Relaxed point defects in Hf5BGe3 (P63/mcm)

Each is one defect in a periodic cell, named by the atoms that it adds and removes. Nearby atoms may have rearranged, and its site needn't be the most stable one. Unless it was free, the lattice is the bulk crystal's, which may come from another functional.

One interstitial O atom (B2Ge6Hf10O), relaxed in r2SCAN with the lattice free:
19
Lattice="-0.0027 0.0529 5.6554 -4.038 7.0321 0.0676 -8.078 -0.0014 0.0035" pbc="T T T"
B -8.032 0.034 0.024
Hf -4.048 2.305 0.038
Ge -2.481 4.271 1.375
Hf -6.14 0.017 1.45
Hf -0.992 1.703 1.456
Ge -6.465 2.776 1.497
Hf -5.026 5.439 1.541
Ge -3.29 0.108 1.65
Hf -8.21 4.675 2.836
B -8.071 0.064 2.885
Hf -3.971 2.431 2.87
Ge -5.744 4.132 3.939
Ge -4.852 0.063 4.226
Hf -1.911 0.081 4.284
Hf -7.094 1.742 4.282
Hf -11.123 5.406 4.296
Ge -9.689 2.848 4.356
O -6.178 5.392 5.472
Hf -8.091 4.744 5.686
